TiV2Mo (Immm)

This crystal was derived from TiV2Cr (Immm; itself a constructed crystal) by replacing Cr by Mo.

How was it computed?
We optimised the atoms and lattice with plane-wave r2SCAN, keeping the symmetry. For comparison we relaxed it with the hybrid HSE06, PBEsol and the machine-learned potential MACE-MPA-0.

Computing times, on virtual CPUs of a shared AMD EPYC server
Method | k-points | One run
r2SCAN | 14×14×14 | 1.7 min on 1 CPU
PBEsol | 14×14×14 | 60 s on 1 CPU
r2SCAN+rVV10 | 14×14×14 | 55 s on 1 CPU
HSE06 | 11×11×11 | 39 s on 8 CPUs
MACE-MPA-0 | n/a | under 1 s on 1 CPU
One run is the wall time to compute the 4-atom cell from scratch, at fixed geometry with those k-points, plus any analysis of its bands, orbitals and charges, which differs between methods.

The Fermi velocity is from interpolated bands, which at times puts it 10 to 20% too low. HSE06 tends to make a metal's bands too wide and its moments too large, so a GGA is often nearer to measurement. The density of states is a broadened average over interpolated bands, and can be 20% or more from the value at the Fermi level itself.

What does the calculation predict?
Property | r2SCAN | HSE06 | PBEsol | MACE-MPA-0
Formation energy (eV/atom) | −0.045 | −0.027 | −0.048 | −0.051
Volume per atom (Å³) | 14.69 | 14.51 | 14.31 | 14.92
Bulk modulus (GPa) | 181 | n/a | 186 | 164
Density of states at E_F (states/eV per atom) | 1.29 | 0.96 | 1.37 | n/a
Shear modulus (GPa) | 59 | n/a | 59 | 35
Debye temperature from elasticity (K) | 397 | n/a | 398 | 309
Highest phonon at Γ (cm⁻¹) | n/a | 294 | 296 | 290
Mean Fermi velocity (10⁵ m/s) | 3.1 | 3.7 | 3.1 | n/a

It has no band gap in r2SCAN. It has none in HSE06 either.

What is known of its stability?
At 0 K, PBEsol finds no imaginary vibration at the zone centre.

Where are the atoms?
data_TiV2Mo
_symmetry_space_group_name_H-M 'Immm'
_symmetry_Int_Tables_number 71
_cell_length_a 3.086
_cell_length_b 4.402
_cell_length_c 8.649
_cell_angle_alpha 90
_cell_angle_beta 90
_cell_angle_gamma 90
loop_
_atom_site_label
_atom_site_fract_x
_atom_site_fract_y
_atom_site_fract_z
Ti1 0 0 0
V1 0 0.5 0.2351
Mo1 0 0 0.5